Relaxed point defects in Zn4Mg15O19 (P63)

Each is one defect in a periodic cell, named by the atoms that it adds and removes. Nearby atoms may have rearranged, and its site needn't be the most stable one. Unless it was free, the lattice is the bulk crystal's, which may come from another functional.

F in place of one O atom (FMg60O75Zn16, charge -1), loosely relaxed in r2SCAN:
152
Lattice="0 0 -10.1979 7.1263 -12.3431 0 -7.1263 -12.3431 0" pbc="T T T"
Mg 0.751 -22.95 -10.192
Mg -2.639 -18.421 -10.18
Mg -2.996 -15.152 -10.195
Mg 2.64 -14.532 -10.196
Mg -5.986 -13.861 -10.195
Mg -0.369 -13.213 -10.18
Mg 5.245 -12.572 -10.19
Mg -0.722 -9.957 -10.181
Mg 1.856 -8.02 -10.181
Zn -1.466 -3.478 -10.169
Mg 3.037 -17.789 -10.138
F -1.849 -5.79 -8.753
O 0.746 -22.968 -8.215
O 0.323 -19.704 -8.219
O -2.651 -18.407 -8.202
O 2.876 -17.751 -8.151
O -0.044 -16.457 -8.198
O -2.992 -15.141 -8.218
O 2.621 -14.542 -8.221
O -5.988 -13.815 -8.216
O -0.367 -13.231 -8.203
O 5.274 -12.538 -8.212
O -3.357 -11.892 -8.205
O 2.264 -11.291 -8.225
O -0.724 -10.032 -8.213
O 4.87 -9.324 -8.206
O -3.757 -8.65 -8.243
O 1.926 -8.05 -8.213
O 1.484 -4.757 -8.239
O -1.468 -3.357 -8.171
Zn 1.485 -21.21 -7.658
Mg -1.541 -19.937 -7.65
Mg 3.777 -16.046 -7.675
Zn -4.883 -15.365 -7.655
Mg -2.245 -13.409 -7.651
Mg -2.594 -10.148 -7.668
Mg 2.998 -9.563 -7.652
Zn -0.125 -8.068 -7.661
Mg 2.582 -6.298 -7.653
Mg -0.394 -4.962 -7.674
Mg 1.048 -17.976 -7.621
Mg -1.907 -16.676 -7.645
Mg 0.749 -14.747 -7.648
Zn 3.39 -12.81 -7.649
Mg -5.215 -12.103 -7.645
Mg 0.402 -11.502 -7.636
Mg 5.999 -10.809 -7.643
Mg -3.035 -6.919 -7.647
Mg -0.723 -1.684 -7.615
O 1.489 -21.22 -5.655
O -1.507 -19.916 -5.668
O -1.902 -16.678 -5.662
O 3.748 -16.031 -5.689
O -4.872 -15.37 -5.653
O 0.763 -14.728 -5.662
O -2.237 -13.441 -5.67
O -5.256 -12.126 -5.665
O 0.396 -11.523 -5.655
O 6.021 -10.846 -5.665
O -2.617 -10.167 -5.685
O 3.005 -9.566 -5.672
O -3.017 -6.929 -5.668
O 2.626 -6.277 -5.67
O -0.377 -4.987 -5.687
O 1.1 -17.996 -5.643
O 3.386 -12.8 -5.644
O 0.041 -8.289 -5.555
O -0.727 -1.698 -5.64
Mg -1.106 -6.759 -5.155
Mg 0.76 -22.948 -5.096
Mg 0.359 -19.722 -5.086
Mg -2.636 -18.414 -5.092
Mg 2.989 -17.75 -5.122
Zn -0.012 -16.46 -5.082
Mg -3.005 -15.153 -5.097
Mg 2.64 -14.528 -5.1
Mg -5.981 -13.862 -5.087
Mg -0.372 -13.229 -5.085
Mg 5.243 -12.558 -5.085
Zn -3.362 -11.902 -5.107
Mg 2.262 -11.288 -5.098
Mg -0.732 -10.001 -5.118
Zn 4.877 -9.325 -5.106
Mg -3.759 -8.673 -5.124
Mg 1.902 -8.028 -5.119
Mg 1.5 -4.761 -5.127
Zn -1.499 -3.457 -5.104
O -3.748 -8.686 -3.15
O -1.137 -6.704 -3.153
O 0.744 -22.979 -3.118
O 0.357 -19.701 -3.109
O -2.625 -18.412 -3.11
O 2.996 -17.753 -3.141
O -0.004 -16.467 -3.082
O -2.978 -15.157 -3.119
O 2.625 -14.548 -3.116
O -6.001 -13.845 -3.111
O -0.37 -13.227 -3.105
O 5.272 -12.561 -3.11
O -3.368 -11.915 -3.105
O 2.253 -11.272 -3.118
O -0.756 -10.014 -3.132
O 4.879 -9.323 -3.103
O 1.929 -8.016 -3.135
O 1.512 -4.774 -3.149
O -1.5 -3.462 -3.106
Zn 1.498 -21.227 -2.559
Zn -4.871 -15.38 -2.555
Zn 3.382 -12.802 -2.552
Mg -2.618 -10.183 -2.556
Mg 3.005 -9.545 -2.553
Zn 0.02 -8.247 -2.617
Mg -3.017 -6.942 -2.608
Mg -0.365 -4.979 -2.607
Mg -1.514 -19.936 -2.548
Mg 1.138 -17.978 -2.547
Mg -1.878 -16.686 -2.543
Mg 3.768 -16.047 -2.536
Mg 0.752 -14.738 -2.542
Mg -2.247 -13.422 -2.55
Mg -5.23 -12.125 -2.545
Mg 0.385 -11.494 -2.539
Mg 5.998 -10.824 -2.542
Mg 2.624 -6.283 -2.545
Mg -0.748 -1.747 -2.546
O 1.483 -21.229 -0.56
O -1.505 -19.916 -0.571
O 1.151 -17.996 -0.565
O -1.899 -16.686 -0.563
O 3.758 -16.052 -0.55
O -4.862 -15.366 -0.558
O 0.762 -14.723 -0.563
O -2.233 -13.438 -0.572
O 3.383 -12.802 -0.554
O -5.256 -12.123 -0.569
O 0.388 -11.494 -0.563
O 6.01 -10.848 -0.567
O -2.606 -10.164 -0.576
O 2.978 -9.546 -0.578
O 0.002 -8.236 -0.614
O -3.037 -6.973 -0.645
O 2.622 -6.284 -0.564
O -0.331 -4.979 -0.641
O -0.73 -1.715 -0.572
Mg -1.142 -6.715 -0.132
Mg 0.366 -19.713 0
Zn 0.004 -16.477 -0.001
Zn -3.359 -11.902 -0.003
Mg 2.263 -11.286 -0.004
Zn 4.859 -9.323 -0.005
Mg -3.767 -8.677 -0.029
Mg 1.51 -4.754 -0.023

F in place of one O atom (FMg120O151Zn32, charge +1), relaxed in r2SCAN:
304
Lattice="7.1263 -12.3431 0 -7.1263 -12.3431 0 0 0 -20.3957" pbc="T T T"
F -1.209 -6.599 -18.49
O 0.752 -22.974 -18.422
O 0.379 -19.688 -18.423
O -2.62 -18.415 -18.413
O 3.003 -17.742 -18.418
O -0.003 -16.455 -18.402
O -2.984 -15.164 -18.423
O 2.611 -14.517 -18.426
O -6.015 -13.852 -18.42
O -0.388 -13.22 -18.418
O 5.265 -12.551 -18.423
O -3.371 -11.912 -18.408
O 2.235 -11.24 -18.421
O -0.761 -9.995 -18.426
O 4.893 -9.309 -18.408
O -3.722 -8.661 -18.432
O 1.912 -8.007 -18.426
O 1.497 -4.789 -18.43
O -1.509 -3.461 -18.405
Zn 1.491 -21.228 -17.859
Mg -1.491 -19.928 -17.854
Mg 1.12 -17.959 -17.853
Mg -1.872 -16.683 -17.851
Mg 3.748 -16.006 -17.852
Zn -4.865 -15.365 -17.854
Mg 0.74 -14.727 -17.852
Mg -2.261 -13.426 -17.854
Zn 3.375 -12.776 -17.859
Mg -5.236 -12.131 -17.853
Mg 6.004 -10.819 -17.851
Mg 3.046 -9.547 -17.853
Mg -0.76 -1.728 -17.853
Mg 0.382 -11.525 -17.842
Mg -2.642 -10.192 -17.845
Mg -3.11 -6.933 -17.828
Mg 2.646 -6.266 -17.833
Mg -0.337 -4.878 -17.838
Zn 0.196 -8.491 -17.749
O 1.509 -21.214 -15.863
O -1.496 -19.913 -15.876
O 1.149 -17.99 -15.873
O -1.892 -16.679 -15.871
O 3.743 -16.029 -15.877
O -4.877 -15.383 -15.859
O 0.758 -14.707 -15.872
O -2.243 -13.436 -15.875
O 3.374 -12.779 -15.862
O -5.267 -12.127 -15.876
O 0.374 -11.471 -15.866
O 6.012 -10.843 -15.874
O -2.612 -10.155 -15.872
O 2.973 -9.525 -15.878
O -0.002 -8.226 -15.851
O -2.982 -6.93 -15.884
O 2.623 -6.28 -15.858
O -0.368 -5.023 -15.896
O -0.741 -1.726 -15.876
Mg 0.757 -22.94 -15.3
Mg 0.374 -19.71 -15.3
Mg -2.624 -18.413 -15.284
Mg 3.012 -17.752 -15.279
Zn 0.003 -16.458 -15.3
Mg -3.004 -15.156 -15.299
Mg 2.632 -14.508 -15.298
Mg -5.991 -13.867 -15.299
Mg -0.38 -13.207 -15.285
Mg 5.24 -12.565 -15.3
Zn -3.378 -11.909 -15.303
Mg 2.257 -11.269 -15.298
Mg -0.754 -9.98 -15.259
Zn 4.876 -9.316 -15.302
Mg -3.755 -8.665 -15.29
Mg 1.893 -8.001 -15.259
Mg -1.13 -6.718 -15.253
Mg 1.505 -4.761 -15.29
Zn -1.498 -3.467 -15.299
O 0.744 -22.966 -13.323
O 0.366 -19.69 -13.322
O -2.629 -18.413 -13.307
O 3.015 -17.763 -13.306
O 0.003 -16.46 -13.302
O -2.983 -15.157 -13.322
O 2.622 -14.531 -13.321
O -6.01 -13.846 -13.322
O -0.377 -13.202 -13.308
O 5.269 -12.564 -13.323
O -3.37 -11.9 -13.305
O 2.239 -11.25 -13.32
O -0.753 -9.973 -13.293
O 4.866 -9.314 -13.305
O -3.731 -8.652 -13.318
O 1.888 -8.008 -13.294
O -1.134 -6.706 -13.293
O 1.491 -4.782 -13.317
O -1.491 -3.481 -13.306
Zn 3.377 -12.782 -12.752
Mg 5.994 -10.821 -12.75
Zn 1.497 -21.219 -12.749
Mg -1.503 -19.933 -12.748
Mg 1.135 -17.969 -12.744
Mg -1.872 -16.682 -12.747
Mg 3.764 -16.027 -12.743
Zn -4.873 -15.373 -12.749
Mg 0.745 -14.723 -12.747
Mg -2.256 -13.417 -12.748
Mg -5.238 -12.124 -12.75
Mg 0.382 -11.484 -12.714
Mg -2.633 -10.175 -12.726
Mg 3.003 -9.537 -12.729
Zn 0.003 -8.232 -12.693
Mg -3.005 -6.932 -12.7
Mg 2.63 -6.271 -12.712
Mg -0.369 -4.979 -12.715
Mg -0.752 -1.748 -12.747
O 1.501 -21.217 -10.75
O -1.497 -19.913 -10.769
O 1.142 -17.987 -10.763
O -1.892 -16.679 -10.766
O 3.743 -16.031 -10.765
O 0.757 -14.707 -10.767
O -2.242 -13.433 -10.77
O 3.374 -12.781 -10.753
O -5.268 -12.127 -10.772
O 6.01 -10.843 -10.773
O -2.616 -10.156 -10.751
O 2.979 -9.53 -10.755
O -0.741 -1.723 -10.77
O -4.872 -15.377 -10.75
O 0.38 -11.478 -10.738
O 0.001 -8.229 -10.707
O -3.001 -6.932 -10.727
O 2.625 -6.276 -10.737
O -0.36 -5.002 -10.744
Mg 0.753 -22.943 -10.198
Mg 0.373 -19.71 -10.195
Mg -2.624 -18.413 -10.177
Mg 3.007 -17.754 -10.165
Zn 0.001 -16.458 -10.198
Mg -3.002 -15.153 -10.197
Mg 2.633 -14.51 -10.196
Mg -5.992 -13.867 -10.196
Mg -0.379 -13.207 -10.177
Mg 5.241 -12.565 -10.198
Zn -3.378 -11.907 -10.199
Mg 2.259 -11.271 -10.184
Mg -0.744 -9.966 -10.164
Zn 4.876 -9.317 -10.198
Mg -3.762 -8.664 -10.174
Mg 1.878 -8.006 -10.165
Mg -1.13 -6.718 -10.155
Mg 1.507 -4.753 -10.174
Zn -1.493 -3.468 -10.191
O 0.741 -22.968 -8.219
O 0.363 -19.69 -8.216
O -2.625 -18.412 -8.198
O 3.007 -17.756 -8.185
O 0.001 -16.458 -8.196
O -2.981 -15.155 -8.218
O 2.621 -14.528 -8.216
O -6.008 -13.843 -8.217
O -0.378 -13.207 -8.198
O 5.27 -12.563 -8.219
O -3.373 -11.904 -8.198
O 2.244 -11.254 -8.205
O -0.753 -9.976 -8.183
O 4.87 -9.314 -8.198
O -3.739 -8.657 -8.195
O 1.89 -8.008 -8.184
O -1.136 -6.701 -8.177
O 1.497 -4.775 -8.194
O -1.494 -3.473 -8.189
Zn 1.49 -21.221 -7.647
Mg -1.504 -19.934 -7.647
Mg 1.128 -17.969 -7.642
Mg -1.872 -16.679 -7.647
Mg 3.763 -16.022 -7.64
Zn -4.87 -15.366 -7.647
Mg 0.746 -14.725 -7.647
Mg -2.257 -13.417 -7.648
Zn 3.381 -12.784 -7.65
Mg -5.24 -12.121 -7.649
Mg 0.381 -11.485 -7.62
Mg 5.992 -10.821 -7.648
Mg -2.632 -10.179 -7.631
Mg 3.005 -9.536 -7.635
Zn 0 -8.229 -7.602
Mg -3.007 -6.93 -7.605
Mg 2.632 -6.273 -7.617
Mg -0.37 -4.976 -7.618
Mg -0.75 -1.744 -7.646
O -1.496 -19.914 -5.667
O 1.137 -17.987 -5.66
O -1.893 -16.677 -5.665
O 3.741 -16.027 -5.659
O 0.757 -14.709 -5.664
O -2.242 -13.433 -5.668
O -5.269 -12.126 -5.669
O 6.01 -10.844 -5.669
O -2.617 -10.159 -5.651
O 2.982 -9.531 -5.655
O -0.74 -1.718 -5.665
O 1.495 -21.219 -5.646
O -4.87 -15.371 -5.645
O 3.376 -12.782 -5.649
O 0.381 -11.48 -5.64
O -0.002 -8.225 -5.598
O -3 -6.931 -5.62
O 2.627 -6.274 -5.636
O -0.364 -5 -5.634
Mg 0.751 -22.944 -5.1
Mg 0.372 -19.711 -5.099
Mg -2.621 -18.412 -5.089
Mg 3.002 -17.752 -5.08
Zn -0.001 -16.456 -5.101
Mg -3.001 -15.152 -5.101
Mg 2.631 -14.507 -5.1
Mg -5.991 -13.865 -5.098
Mg -0.379 -13.208 -5.088
Mg 5.241 -12.563 -5.1
Zn -3.38 -11.909 -5.106
Mg 2.261 -11.272 -5.097
Mg -0.744 -9.968 -5.084
Zn 4.877 -9.317 -5.103
Mg -3.767 -8.667 -5.092
Mg 1.881 -8.006 -5.085
Mg -1.13 -6.716 -5.054
Mg 1.51 -4.749 -5.091
Zn -1.497 -3.459 -5.1
O 0.742 -22.971 -3.119
O 0.364 -19.69 -3.119
O -2.618 -18.411 -3.107
O 2.999 -17.747 -3.095
O -0.001 -16.456 -3.099
O -2.98 -15.157 -3.12
O 2.615 -14.522 -3.12
O -6.009 -13.843 -3.117
O -0.381 -13.209 -3.107
O 5.268 -12.558 -3.119
O -3.375 -11.91 -3.104
O 2.244 -11.252 -3.115
O -0.754 -9.981 -3.095
O 4.875 -9.313 -3.101
O -3.744 -8.665 -3.108
O 1.898 -8.009 -3.095
O 1.506 -4.771 -3.107
O -1.499 -3.46 -3.093
O -1.138 -6.696 -3.046
Zn 1.485 -21.224 -2.557
Mg -1.502 -19.933 -2.556
Mg 1.121 -17.966 -2.554
Mg -1.872 -16.679 -2.555
Mg 3.759 -16.014 -2.557
Zn -4.866 -15.361 -2.555
Mg 0.742 -14.724 -2.557
Mg -2.258 -13.419 -2.557
Zn 3.38 -12.782 -2.558
Mg -5.239 -12.123 -2.553
Mg 5.994 -10.819 -2.554
Mg -2.636 -10.186 -2.555
Mg 3.013 -9.539 -2.551
Zn 0.015 -8.244 -2.556
Mg -0.362 -4.95 -2.554
Mg -0.751 -1.736 -2.553
Mg 0.384 -11.492 -2.541
Mg -3.033 -6.932 -2.547
Mg 2.64 -6.27 -2.544
O 1.493 -21.219 -0.554
O -1.496 -19.911 -0.574
O 1.131 -17.987 -0.571
O -1.895 -16.676 -0.571
O 3.742 -16.026 -0.574
O -4.869 -15.368 -0.552
O 0.758 -14.713 -0.574
O -2.242 -13.433 -0.576
O 3.377 -12.782 -0.556
O -5.268 -12.125 -0.572
O 0.383 -11.485 -0.557
O 6.013 -10.843 -0.574
O -2.618 -10.161 -0.573
O 2.987 -9.535 -0.568
O 2.629 -6.274 -0.561
O -0.358 -4.984 -0.555
O -0.739 -1.711 -0.571
O 0.004 -8.231 -0.517
O -3.014 -6.931 -0.547
Mg -1.133 -6.711 -0.169
Mg 0.753 -22.943 -0.007
Mg 0.371 -19.711 -0.009
Mg -2.621 -18.411 0.001
Mg 2.992 -17.744 -0.006
Zn -0.005 -16.455 -0.009
Mg -3.001 -15.151 -0.008
Mg 2.629 -14.506 -0.011
Mg -5.99 -13.863 -0.006
Mg -0.379 -13.214 -0.004
Mg 5.239 -12.558 -0.008
Zn -3.378 -11.912 -0.014
Mg 2.261 -11.273 -0.01
Mg -0.746 -9.978 -0.026
Zn 4.884 -9.315 -0.013
Mg -3.77 -8.675 -0.018
Mg 1.891 -8.006 -0.025
Mg 1.521 -4.748 -0.017
Zn -1.505 -3.441 -0.014

F in place of one O atom (FMg60O75Zn16, charge +1), relaxed in HSE06:
152
Lattice="0 0 -10.1979 7.1263 -12.3431 0 -7.1263 -12.3431 0" pbc="T T T"
F -1.215 -6.593 -8.276
O 0.748 -22.974 -8.233
O 0.376 -19.686 -8.233
O -2.619 -18.412 -8.222
O 3.005 -17.74 -8.218
O -0.002 -16.456 -8.21
O -2.985 -15.16 -8.235
O 2.611 -14.517 -8.236
O -6.017 -13.848 -8.23
O -0.388 -13.221 -8.228
O 5.266 -12.551 -8.233
O -3.373 -11.908 -8.212
O 2.232 -11.237 -8.224
O -0.762 -9.992 -8.223
O 4.892 -9.308 -8.217
O -3.722 -8.657 -8.227
O 1.911 -8.005 -8.224
O 1.493 -4.791 -8.226
O -1.508 -3.462 -8.209
Zn 1.484 -21.229 -7.662
Mg -1.492 -19.927 -7.664
Mg 1.118 -17.959 -7.66
Mg -1.873 -16.678 -7.663
Mg 3.746 -16.001 -7.656
Zn -4.865 -15.361 -7.661
Mg 0.74 -14.727 -7.662
Mg -2.261 -13.425 -7.663
Zn 3.376 -12.776 -7.663
Mg -5.239 -12.129 -7.661
Mg 0.379 -11.528 -7.652
Mg 6.002 -10.819 -7.66
Mg 3.049 -9.546 -7.659
Mg -0.76 -1.725 -7.661
Mg -2.644 -10.191 -7.644
Zn 0.194 -8.485 -7.551
Mg -3.12 -6.931 -7.617
Mg 2.651 -6.265 -7.637
Mg -0.337 -4.872 -7.626
O 1.505 -21.213 -5.667
O -1.495 -19.91 -5.685
O 1.147 -17.988 -5.682
O -1.895 -16.677 -5.682
O 3.74 -16.027 -5.68
O -4.878 -15.38 -5.666
O 0.757 -14.704 -5.682
O -2.244 -13.433 -5.684
O 3.372 -12.777 -5.667
O -5.273 -12.126 -5.684
O 0.373 -11.468 -5.675
O 6.012 -10.844 -5.683
O -2.615 -10.152 -5.671
O 2.971 -9.523 -5.685
O -2.979 -6.927 -5.672
O 2.623 -6.277 -5.662
O -0.37 -5.021 -5.683
O -0.741 -1.72 -5.683
O -0.003 -8.223 -5.646
Mg 0.754 -22.94 -5.11
Mg 0.373 -19.708 -5.111
Mg -2.621 -18.41 -5.1
Mg 3.004 -17.748 -5.09
Zn -0.001 -16.455 -5.11
Mg -3.004 -15.153 -5.113
Mg 2.628 -14.503 -5.109
Mg -5.992 -13.865 -5.109
Mg -0.381 -13.206 -5.101
Mg 5.238 -12.561 -5.11
Zn -3.383 -11.911 -5.11
Mg 2.255 -11.268 -5.11
Mg -0.757 -9.982 -5.073
Zn 4.878 -9.314 -5.112
Mg -3.762 -8.665 -5.097
Mg 1.898 -7.999 -5.073
Mg 1.509 -4.755 -5.098
Zn -1.502 -3.455 -5.102
Mg -1.129 -6.716 -5.041
O 0.741 -22.97 -3.133
O 0.365 -19.688 -3.134
O -2.625 -18.41 -3.123
O 3.006 -17.753 -3.115
O -0.001 -16.455 -3.112
O -2.982 -15.155 -3.135
O 2.618 -14.525 -3.133
O -6.013 -13.841 -3.131
O -0.382 -13.205 -3.124
O 5.27 -12.558 -3.133
O -3.375 -11.901 -3.113
O 2.237 -11.246 -3.132
O -0.756 -9.976 -3.102
O 4.869 -9.309 -3.115
O -3.736 -8.653 -3.123
O 1.892 -8.008 -3.102
O -1.136 -6.699 -3.058
O 1.495 -4.777 -3.123
O -1.493 -3.47 -3.109
Zn 1.486 -21.222 -2.563
Mg -1.503 -19.928 -2.566
Mg 1.123 -17.965 -2.563
Mg -1.874 -16.679 -2.565
Mg 3.758 -16.016 -2.563
Zn -4.868 -15.362 -2.563
Mg 0.743 -14.722 -2.567
Mg -2.258 -13.417 -2.567
Zn 3.377 -12.778 -2.566
Mg -5.241 -12.122 -2.561
Mg 5.993 -10.817 -2.566
Mg -0.753 -1.736 -2.561
Mg 0.382 -11.493 -2.543
Mg -2.64 -10.18 -2.549
Mg 3.011 -9.541 -2.55
Zn 0.015 -8.248 -2.532
Mg -3.032 -6.928 -2.534
Mg 2.639 -6.267 -2.543
Mg -0.361 -4.952 -2.541
O 1.495 -21.217 -0.563
O -1.496 -19.908 -0.586
O 1.135 -17.986 -0.582
O -1.896 -16.675 -0.583
O 3.74 -16.026 -0.582
O -4.871 -15.37 -0.563
O 0.756 -14.709 -0.586
O -2.243 -13.431 -0.587
O 3.373 -12.778 -0.566
O -5.271 -12.125 -0.582
O 0.381 -11.481 -0.563
O 6.013 -10.844 -0.588
O -2.619 -10.154 -0.572
O 2.983 -9.533 -0.572
O 2.625 -6.273 -0.564
O -0.357 -4.987 -0.552
O -0.741 -1.71 -0.581
O 0 -8.227 -0.51
O -3.012 -6.93 -0.544
Mg -1.135 -6.708 -0.157
Mg 0.751 -22.943 -0.015
Mg 0.371 -19.708 -0.016
Mg -2.621 -18.409 -0.005
Mg 2.99 -17.741 -0.003
Zn -0.005 -16.454 -0.016
Mg -3.001 -15.15 -0.018
Mg 2.625 -14.503 -0.019
Mg -5.992 -13.863 -0.013
Mg -0.381 -13.213 -0.01
Mg 5.236 -12.556 -0.016
Zn -3.382 -11.912 -0.015
Mg 2.258 -11.271 -0.009
Mg -0.749 -9.98 -0.018
Zn 4.886 -9.315 -0.02
Mg -3.773 -8.674 -0.01
Mg 1.893 -8.005 -0.018
Mg 1.523 -4.746 -0.009
Zn -1.506 -3.44 -0.016

F in place of one O atom (FMg60O75Zn16, atomic moments summing to 0.4 μB), relaxed in HSE06:
152
Lattice="0 0 -10.1979 7.1263 -12.3431 0 -7.1263 -12.3431 0" pbc="T T T"
Mg -2.63 -18.413 -10.192
Mg 2.993 -17.756 -10.195
Mg -0.373 -13.209 -10.194
F -1.497 -6.216 -8.486
O 0.749 -22.973 -8.228
O 0.352 -19.693 -8.226
O -2.633 -18.407 -8.213
O 2.944 -17.738 -8.212
O -0.023 -16.456 -8.205
O -2.981 -15.146 -8.229
O 2.616 -14.529 -8.229
O -6.002 -13.834 -8.227
O -0.372 -13.231 -8.217
O 5.272 -12.543 -8.228
O -3.365 -11.899 -8.201
O 2.255 -11.269 -8.222
O -0.733 -10.036 -8.22
O 4.891 -9.32 -8.205
O -3.739 -8.655 -8.236
O 1.941 -8.043 -8.22
O 1.496 -4.772 -8.235
O -1.497 -3.408 -8.203
Zn 1.484 -21.224 -7.661
Mg -1.516 -19.93 -7.657
Mg 1.088 -17.963 -7.651
Mg -1.889 -16.676 -7.655
Mg 3.757 -16.022 -7.67
Zn -4.864 -15.359 -7.66
Mg 0.746 -14.739 -7.656
Mg -2.247 -13.413 -7.657
Zn 3.388 -12.794 -7.651
Mg -5.228 -12.118 -7.654
Mg 6.007 -10.819 -7.651
Mg -2.611 -10.169 -7.655
Mg -0.743 -1.702 -7.65
Mg 0.399 -11.524 -7.639
Mg 3.035 -9.563 -7.648
Zn 0.074 -8.328 -7.585
Mg -3.119 -6.92 -7.627
Mg 2.618 -6.287 -7.646
Mg -0.348 -4.867 -7.636
O 1.503 -21.22 -5.661
O -1.494 -19.913 -5.677
O 1.13 -17.994 -5.672
O -1.898 -16.678 -5.674
O 3.741 -16.029 -5.69
O -4.872 -15.377 -5.661
O 0.764 -14.718 -5.674
O -2.237 -13.44 -5.677
O 3.385 -12.789 -5.651
O -5.261 -12.128 -5.676
O 0.391 -11.503 -5.66
O 6.021 -10.846 -5.674
O -2.612 -10.164 -5.676
O 2.996 -9.549 -5.67
O -2.996 -6.926 -5.67
O 2.633 -6.283 -5.666
O -0.367 -5.007 -5.682
O -0.732 -1.712 -5.674
O 0.029 -8.269 -5.576
Mg 0.761 -22.948 -5.104
Mg 0.373 -19.716 -5.104
Mg -2.624 -18.414 -5.096
Mg 2.999 -17.746 -5.103
Zn -0.005 -16.46 -5.101
Mg -3.002 -15.155 -5.106
Mg 2.635 -14.514 -5.105
Mg -5.986 -13.865 -5.104
Mg -0.373 -13.221 -5.093
Mg 5.249 -12.561 -5.1
Zn -3.37 -11.91 -5.104
Mg 2.263 -11.28 -5.099
Mg -0.741 -10.002 -5.087
Zn 4.885 -9.32 -5.099
Mg -3.754 -8.672 -5.112
Mg 1.909 -8.017 -5.088
Mg -1.113 -6.742 -5.091
Mg 1.515 -4.765 -5.113
Zn -1.501 -3.456 -5.111
O 0.746 -22.973 -3.128
O 0.361 -19.694 -3.127
O -2.621 -18.411 -3.117
O 2.995 -17.749 -3.13
O -0.003 -16.46 -3.103
O -2.975 -15.153 -3.129
O 2.623 -14.535 -3.126
O -6.003 -13.843 -3.127
O -0.371 -13.218 -3.115
O 5.273 -12.559 -3.125
O -3.37 -11.909 -3.104
O 2.249 -11.26 -3.122
O -0.756 -10.004 -3.111
O 4.879 -9.318 -3.101
O -3.74 -8.67 -3.138
O 1.915 -8.014 -3.11
O -1.142 -6.695 -3.098
O 1.51 -4.776 -3.138
O -1.497 -3.458 -3.116
Zn 1.494 -21.224 -2.557
Mg -1.506 -19.932 -2.556
Mg 1.124 -17.971 -2.561
Mg -1.875 -16.681 -2.557
Mg 3.764 -16.029 -2.555
Zn -4.865 -15.369 -2.558
Mg 0.749 -14.732 -2.556
Mg -2.247 -13.418 -2.557
Zn 3.384 -12.789 -2.553
Mg -5.236 -12.124 -2.555
Mg 6 -10.824 -2.555
Zn 0.015 -8.252 -2.581
Mg -3.032 -6.932 -2.578
Mg -0.359 -4.955 -2.587
Mg -0.745 -1.737 -2.558
Mg 0.387 -11.497 -2.539
Mg -2.629 -10.182 -2.549
Mg 3.012 -9.544 -2.547
Mg 2.636 -6.276 -2.543
O 1.493 -21.221 -0.558
O -1.499 -19.91 -0.578
O 1.128 -17.99 -0.582
O -1.9 -16.679 -0.577
O 3.745 -16.034 -0.575
O -4.866 -15.367 -0.558
O 0.761 -14.712 -0.577
O -2.235 -13.434 -0.579
O 3.381 -12.787 -0.555
O -5.26 -12.124 -0.578
O 0.387 -11.486 -0.564
O 6.014 -10.842 -0.579
O -2.612 -10.156 -0.572
O 2.982 -9.54 -0.573
O -0.005 -8.221 -0.561
O -3.035 -6.936 -0.603
O 2.625 -6.278 -0.564
O -0.345 -4.968 -0.613
O -0.734 -1.708 -0.582
Mg -1.149 -6.691 -0.19
Mg 0.753 -22.948 -0.008
Mg 0.369 -19.711 -0.008
Zn -0.006 -16.459 -0.008
Mg -2.998 -15.15 -0.009
Mg 2.633 -14.513 -0.008
Mg -5.988 -13.86 -0.008
Mg 5.246 -12.559 -0.007
Zn -3.368 -11.905 -0.002
Mg 2.261 -11.276 -0.003
Mg -0.734 -9.966 -0.002
Zn 4.874 -9.316 -0.005
Mg -3.764 -8.667 -0.021
Mg 1.875 -8.012 -0.001
Mg 1.514 -4.752 -0.021
Zn -1.49 -3.452 -0.007
